Relaxed point defects in ScZr3N4 (Pm-3m)

Each is one defect in a periodic cell, named by the atoms that it adds and removes. Nearby atoms may have rearranged, and its site needn't be the most stable one. Unless it was free, the lattice is the bulk crystal's, which may come from another functional.

One interstitial F atom (FN32Sc8Zr24), relaxed in PBEsol with the lattice free:
65
Lattice="9.107 0.0073 0.0073 0.0073 9.107 -0.0073 0.0073 -0.0073 9.107" pbc="T T T"
Zr 6.831 2.291 0.007
Zr 2.263 6.823 0
F 3.469 1.077 1.074
Zr 6.831 0.01 2.288
Zr 4.603 2.329 2.326
N 6.814 2.278 2.276
Zr 9.078 2.287 2.284
N 4.56 4.537 2.291
Zr 6.832 4.54 2.277
Zr 2.266 4.576 2.277
N 9.099 4.561 2.288
Zr 0.013 6.821 2.27
N 2.275 6.84 2.268
Zr 4.543 6.823 2.28
N 6.835 6.825 2.278
N 0.017 9.094 2.283
Zr 2.225 9.05 2.319
N 2.158 2.389 2.386
N 4.704 8.956 2.459
N 4.56 2.294 4.534
Zr 6.832 2.28 4.537
Zr 2.273 6.821 4.53
N 2.26 9.094 4.526
Zr 2.266 2.28 4.573
N 9.099 2.291 4.558
N 2.262 4.554 4.551
Sc 4.552 4.558 4.555
N 6.84 4.555 4.552
Sc 9.103 4.558 4.555
N 4.562 6.808 4.554
Zr 6.842 6.818 4.57
N 9.105 6.82 4.552
Sc 4.573 9.088 4.564
N 6.853 9.099 4.554
Sc 9.102 9.109 4.555
Zr 2.263 0.003 6.82
Zr 0.013 2.273 6.818
N 2.275 2.271 6.837
Zr 4.543 2.283 6.82
N 6.835 2.281 6.822
Zr 2.273 4.533 6.818
N 4.562 4.557 6.805
Zr 6.842 4.573 6.815
N 9.105 4.555 6.818
N 2.273 6.818 6.815
Zr 4.577 6.818 6.816
N 6.838 6.823 6.82
Zr 9.088 6.818 6.815
N 4.566 9.094 6.826
Zr 6.842 9.083 6.816
N 9.103 9.099 6.805
N 2.091 8.949 8.946
Zr 2.225 2.322 9.047
N 4.704 2.462 8.953
Sc 4.638 9.022 9.02
N 0.017 2.286 9.091
N 2.26 4.529 9.091
Sc 4.573 4.567 9.085
N 6.853 4.557 9.096
Sc 9.102 4.558 9.106
N 4.566 6.828 9.091
Zr 6.842 6.818 9.08
N 9.103 6.808 9.096
N 6.832 9.094 9.091
Sc 9.094 9.088 9.085
